Relaxed structures: Fm-3m SrCl2(111) on R-3 CaPtF6(01-12)

4 cells of SrCl2(111) on 3 of CaPtF6(01-12), with [10-1] along [2-1-10]; the film is strained by +2.9% and +1.6% in the plane and −2.5% along its normal. The learned potential PET-MAD placed the film on the substrate, for up to three pairs of terminations. DFT then relaxed up to 6 Å on each side of the interface, with the rest of the substrate held and the rest of the film rigid, and the same atoms of each slab alone.

The interface (15 Ca, 40 Cl, 90 F, 15 Pt and 20 Sr atoms), relaxed in r2SCAN+rVV10:
180
Lattice="5.0675 0 0 0 17.3325 0 0 0 50.4" pbc="T T F"
F 3.464 0.217 6.511
F 3.464 5.995 6.511
F 3.464 11.773 6.511
F 1.885 3.914 7.528
F 1.885 9.692 7.528
F 1.885 15.469 7.528
F 1.065 0.809 7.579
F 1.065 6.587 7.579
F 1.065 12.364 7.579
Pt 2.625 5.602 8.175
Pt 2.625 11.379 8.175
Pt 2.625 17.157 8.175
Ca 0.141 2.684 8.303
Ca 0.141 8.461 8.303
Ca 0.141 14.239 8.303
F 3.348 1.51 8.818
F 4.182 4.605 8.757
F 3.348 7.287 8.818
F 4.182 10.383 8.757
F 3.348 13.065 8.818
F 4.182 16.16 8.757
F 1.783 5.184 9.914
F 1.783 10.961 9.914
F 1.783 16.739 9.914
F 0.885 2.327 10.337
F 0.885 8.105 10.337
F 0.885 13.882 10.337
F 4.359 0.303 11.409
F 3.521 2.965 11.369
F 4.359 6.08 11.409
F 3.521 8.743 11.369
F 4.359 11.858 11.409
F 3.521 14.52 11.369
Pt 0 1.999 12.035
Ca 2.534 4.888 12.035
Pt 0 7.776 12.035
Ca 2.534 10.665 12.035
Pt 0 13.554 12.035
Ca 2.534 16.443 12.035
F 1.564 1.044 12.695
F 0.708 3.704 12.654
F 1.564 6.822 12.695
F 0.708 9.482 12.654
F 1.564 12.599 12.695
F 0.708 15.259 12.654
F 4.212 1.666 13.753
F 4.212 7.443 13.753
F 4.212 13.22 13.753
F 3.389 4.555 14.103
F 3.389 10.332 14.103
F 3.389 16.11 14.103
F 1.825 2.516 15.201
F 0.97 5.176 15.161
F 1.825 8.294 15.201
F 0.97 10.954 15.161
F 1.825 14.071 15.201
F 0.97 16.731 15.161
Ca 0 1.333 15.82
Pt 2.534 4.221 15.82
Ca 0 7.11 15.82
Pt 2.534 9.999 15.82
Ca 0 12.888 15.82
Pt 2.534 15.776 15.82
F 3.242 0.149 16.439
F 3.242 5.926 16.439
F 3.242 11.704 16.439
F 4.098 3.267 16.479
F 4.098 9.044 16.479
F 4.098 14.822 16.479
F 1.678 3.888 17.537
F 1.678 9.665 17.537
F 1.678 15.443 17.537
F 0.856 1 17.887
F 0.856 6.777 17.887
F 0.856 12.555 17.887
F 3.504 1.621 18.945
F 3.504 7.398 18.945
F 3.504 13.176 18.945
F 4.359 4.739 18.985
F 4.359 10.516 18.985
F 4.359 16.294 18.985
Pt 5.059 0.657 19.58
Ca 2.528 3.559 19.591
Pt 0.005 6.449 19.595
Ca 2.529 9.326 19.581
Pt 5.065 12.22 19.594
Ca 2.56 15.113 19.66
F 0.677 2.371 20.152
F 1.616 5.542 20.169
F 0.702 8.15 20.202
F 1.555 11.265 20.237
F 0.67 13.957 20.161
F 1.549 17.033 20.225
F 4.183 0.225 21.251
F 4.261 6.143 21.333
F 4.234 11.883 21.316
F 3.115 2.595 21.59
F 3.216 9.007 21.666
F 3.09 15.263 22.009
F 0.778 4.032 22.185
F 1.562 12.949 22.489
F 0.883 9.514 22.815
F 1.128 1.324 22.875
F 1.799 6.895 22.935
Pt 2.079 2.988 23.16
F 0.658 15.509 23.209
F 3.067 4.624 23.317
Ca 4.475 0.023 23.435
Pt 2.498 8.635 23.429
Ca 0.013 11.53 23.449
Ca 4.989 5.728 23.474
Pt 2.228 14.414 23.538
F 3.799 13.335 23.828
F 3.098 10.428 23.876
F 4.146 7.771 24.035
F 3.391 1.935 24.146
F 2.968 15.958 24.556
F 1.017 3.637 24.693
F 1.268 13.466 24.948
F 1.924 8.164 25.223
Cl 0.642 0.663 25.907
Cl 0.284 10.418 25.912
Cl 3.734 5.322 26.11
Cl 3.561 13.934 26.882
Sr 3.598 8.201 27.119
Sr 0.94 3.787 27.174
Sr 3.355 16.768 27.28
Sr 1.034 12.729 27.393
Cl 1.066 6.815 28.044
Cl 3.396 2.355 28.062
Cl 3.056 10.808 28.318
Cl 0.902 15.63 28.295
Cl 0.874 3.829 30.123
Cl 3.503 8.055 30.19
Cl 0.82 12.544 30.282
Cl 3.429 16.87 30.254
Sr 3.422 2.384 31.164
Sr 0.888 6.717 31.164
Sr 3.422 11.05 31.164
Sr 0.888 15.383 31.164
Cl 0.887 0.944 32.113
Cl 3.421 5.277 32.113
Cl 0.887 9.61 32.113
Cl 3.421 13.943 32.113
Cl 3.422 2.382 34.135
Cl 0.889 6.715 34.135
Cl 3.422 11.048 34.135
Cl 0.889 15.381 34.135
Sr 0.888 0.94 35.083
Sr 3.422 5.273 35.083
Sr 0.888 9.606 35.083
Sr 3.422 13.939 35.083
Cl 0.887 3.832 36.032
Cl 3.421 8.165 36.032
Cl 0.887 12.498 36.032
Cl 3.421 16.832 36.032
Cl 0.889 0.937 38.054
Cl 3.422 5.27 38.054
Cl 0.889 9.603 38.054
Cl 3.422 13.937 38.054
Sr 0.888 3.828 39.002
Sr 3.422 8.162 39.002
Sr 0.888 12.495 39.002
Sr 3.422 16.828 39.002
Cl 3.42 2.386 39.942
Cl 0.886 6.72 39.942
Cl 3.42 11.053 39.942
Cl 0.886 15.386 39.942
Cl 0.883 3.81 41.955
Cl 3.416 8.143 41.955
Cl 0.883 12.476 41.955
Cl 3.416 16.809 41.955
Sr 3.414 2.371 42.889
Sr 0.881 6.705 42.889
Sr 3.414 11.038 42.889
Sr 0.881 15.371 42.889
Cl 0.886 0.917 43.924
Cl 3.42 5.25 43.924
Cl 0.886 9.583 43.924
Cl 3.42 13.916 43.924

The strained slab of Fm-3m SrCl2(111) alone (40 Cl and 20 Sr atoms), relaxed in r2SCAN+rVV10:
60
Lattice="5.0675 0 0 0 17.3325 0 0 0 30.72" pbc="T T F"
Cl 0.91 0.947 6.52
Cl 3.444 5.28 6.52
Cl 0.91 9.613 6.52
Cl 3.444 13.946 6.52
Sr 0.908 3.83 7.554
Sr 3.442 8.163 7.554
Sr 0.908 12.496 7.554
Sr 3.442 16.829 7.554
Cl 3.442 2.389 8.488
Cl 0.908 6.722 8.488
Cl 3.442 11.055 8.488
Cl 0.908 15.388 8.488
Cl 0.908 3.81 10.501
Cl 3.442 8.143 10.501
Cl 0.908 12.476 10.501
Cl 3.442 16.809 10.501
Sr 3.443 2.366 11.441
Sr 0.909 6.7 11.441
Sr 3.443 11.033 11.441
Sr 0.909 15.366 11.441
Cl 0.908 0.926 12.389
Cl 3.442 5.259 12.389
Cl 0.908 9.592 12.389
Cl 3.442 13.925 12.389
Cl 3.444 2.364 14.411
Cl 0.91 6.697 14.411
Cl 3.444 11.03 14.411
Cl 0.91 15.363 14.411
Sr 0.909 0.922 15.36
Sr 3.443 5.255 15.36
Sr 0.909 9.588 15.36
Sr 3.443 13.921 15.36
Cl 0.908 3.815 16.308
Cl 3.442 8.148 16.308
Cl 0.908 12.481 16.308
Cl 3.442 16.814 16.308
Cl 0.91 0.92 18.33
Cl 3.444 5.253 18.33
Cl 0.91 9.586 18.33
Cl 3.444 13.919 18.33
Sr 0.909 3.811 19.279
Sr 3.443 8.144 19.279
Sr 0.909 12.477 19.279
Sr 3.443 16.81 19.279
Cl 3.441 2.369 20.219
Cl 0.908 6.702 20.219
Cl 3.441 11.035 20.219
Cl 0.908 15.368 20.219
Cl 0.904 3.792 22.232
Cl 3.438 8.125 22.232
Cl 0.904 12.458 22.232
Cl 3.438 16.791 22.232
Sr 3.436 2.354 23.166
Sr 0.902 6.687 23.166
Sr 3.436 11.02 23.166
Sr 0.902 15.353 23.166
Cl 0.907 0.899 24.2
Cl 3.441 5.232 24.2
Cl 0.907 9.565 24.2
Cl 3.441 13.899 24.2
